Relaxed structures from a DFT study of the aqueous cleavage of the Si-O bond of Si(OSiH3)3-OH (a cluster model of SiO2) by HCl; 3 further explicit waters, its parts already together

They can include metastable forms and fragments. Learned potentials proposed many of the starting structures.

The reactants' complex (1 Cl, 17 H, 7 O and 4 Si atoms, singlet), relaxed in B3LYP-D4 in a continuum of water:
29
pbc="F F F"
Si 0.74 3.833 -1.177
O 0.863 2.248 -0.74
Si 0.285 0.927 -0.013
O 1.156 -0.341 -0.587
Si 2.134 -0.635 -1.905
O 0.469 1.01 1.581
Si 0.396 0.592 3.171
O -1.286 0.738 -0.415
Cl -2.994 -0.43 1.807
O 0.631 -2.727 0.851
O -1.843 -2.692 0.238
O -1.741 -1.494 -2.018
H 1.739 4.087 -2.239
H -0.625 4.107 -1.685
H 1.02 4.691 -0.002
H 2.349 -2.097 -1.954
H 3.424 0.072 -1.732
H 1.462 -0.165 -3.137
H -0.718 1.312 3.825
H 1.679 0.996 3.796
H 0.224 -0.872 3.308
H -1.902 0.422 0.304
H 0.935 -1.893 0.434
H -0.851 -2.748 0.526
H 0.771 -2.604 1.804
H -2.272 -1.983 0.825
H -1.841 -2.289 -0.713
H -1.63 -0.591 -1.641
H -2.575 -1.473 -2.513

The products' complex (1 Cl, 17 H, 7 O and 4 Si atoms, singlet), relaxed in B3LYP-D4 in a continuum of water:
29
pbc="F F F"
Si -1.43 -2.859 -1.434
O -0.955 -2.336 0.062
Si 0.25 -1.795 0.98
O 1.662 -1.833 0.213
Si 2.805 -1.106 -0.735
O -0.099 -0.338 1.566
Si 0.127 0.854 2.688
O 0.002 0.239 -1.586
Cl 0.419 -3.091 2.59
O -1.476 3.372 0.139
O -2.435 0.875 -0.492
O 1.024 2.618 -0.703
H -2.076 -4.181 -1.261
H -2.403 -1.898 -1.995
H -0.254 -2.986 -2.323
H 4.093 -1.773 -0.431
H 2.901 0.332 -0.405
H 2.479 -1.298 -2.165
H -1.105 1.67 2.737
H 0.387 0.239 4.011
H 1.281 1.689 2.283
H -0.06 0.171 -2.55
H -1.48 3.569 1.088
H -2.453 0.334 0.313
H -0.531 3.176 -0.083
H -2.17 1.778 -0.187
H -0.919 0.419 -1.274
H 0.749 1.73 -1.045
H 1.666 2.428 -0.002

An intermediate (1 Cl, 17 H, 7 O and 4 Si atoms, singlet), relaxed in B3LYP-D4 in a continuum of water:
29
pbc="F F F"
Si 0.957 3.749 1.104
O 0.363 2.514 0.181
Si 0.119 0.91 0.117
O -1.172 0.16 0.747
Si -1.787 -0.554 2.104
O 1.29 -0.022 -0.563
Si 2.952 0.011 -0.623
O -0.798 1.107 -1.457
Cl 1.266 0.687 2.255
O 0.596 -2.794 -0.07
O -2.113 -0.801 -2.42
O -2.042 -2.88 -0.745
H 0.689 4.987 0.332
H 0.254 3.827 2.403
H 2.415 3.615 1.309
H -3.16 -0.983 1.748
H -0.99 -1.736 2.496
H -1.859 0.414 3.22
H 3.331 -0.362 -2.005
H 3.513 -0.977 0.324
H 3.445 1.371 -0.314
H -1.322 0.292 -1.863
H -0.335 1.565 -2.178
H 0.815 -1.862 -0.261
H 0.721 -2.881 0.888
H -1.735 -1.095 -3.263
H -2.096 -1.604 -1.822
H -2.228 -3.731 -1.169
H -1.09 -2.925 -0.473
